LaNi4Si2 (I4/mcm)

The starting structure is a guess, made by putting other elements into another crystal's structure, and relaxing or resizing it with learned potentials.

Structure relaxed by r2SCAN in our DFT code. Also run on that structure: the hybrid HSE06 (our DFT code). Relaxed separately: PBEsol (our DFT code).

Computing times, on virtual CPUs of a shared AMD EPYC server
Method | k-points | One run
r2SCAN (our DFT code) | 6×6×6 | 62 s on 1 CPU
r2SCAN (VASP) | 6×6×6 | not given
PBEsol (our DFT code) | 6×6×6 | 38 s on 1 CPU
OFR2 (VASP) | 6×6×6 | not given
r2SCAN+rVV10 (our DFT code) | 6×6×6 | 43 s on 1 CPU
HSE06 (our DFT code) | 6×6×6 | 52 s on 8 CPUs
HSEsol (our DFT code) | 6×6×6 | 52 s on 8 CPUs
One run is the wall time to compute the 14-atom cell from scratch, at fixed geometry with those k-points, plus any analysis of its bands, orbitals and charges, which differs between methods.

The properties listed below are for a state with no moment on Ni. HSE06 tends to make a metal's bands too wide and its moments too large, so a GGA is often nearer to measurement. The density of states is a broadened average over interpolated bands, and can be 20% or more from the value at the Fermi level itself.

The crystal is tetragonal (I4/mcm). Its primitive cell in extended XYZ format, in Å:
14
Lattice="-3.6543 3.6543 3.6469 3.6543 -3.6543 3.6469 3.6543 3.6543 -3.6469" pbc="T T T"
Si -1.118 2.536 3.647
Si 4.773 1.118 0
Si 1.118 2.536 0
Si 2.536 1.118 3.647
Ni 1.032 4.686 1.164
Ni 2.623 -1.032 2.483
Ni 2.623 1.032 1.164
Ni 1.032 2.623 2.483
Ni -1.032 2.623 1.164
Ni 4.686 1.032 2.483
Ni 4.686 -1.032 1.164
Ni -1.032 4.686 2.483
La 0 0 1.823
La 0 0 5.47

Formation energy (eV/atom): r2SCAN gives −0.572, PBEsol gives −0.643
Volume per atom (Å³): r2SCAN gives 13.91, PBEsol gives 13.70
Bulk modulus (GPa): PBEsol gives 164
Density of states within 0.4 eV of E_F (states/eV per atom): r2SCAN gives 0.62, HSE06 gives 0.42, PBEsol gives 0.64
Shear modulus (GPa): PBEsol gives 42
Debye temperature from elasticity (K): PBEsol gives 334

It has no band gap in r2SCAN. It has none in HSE06 or HSEsol either.

At 0 K, PBEsol finds no imaginary vibration at the zone centre, though the machine-learned potential PET-OMat-S finds it unstable, with imaginary vibration at the zone centre (down to 56i cm⁻¹).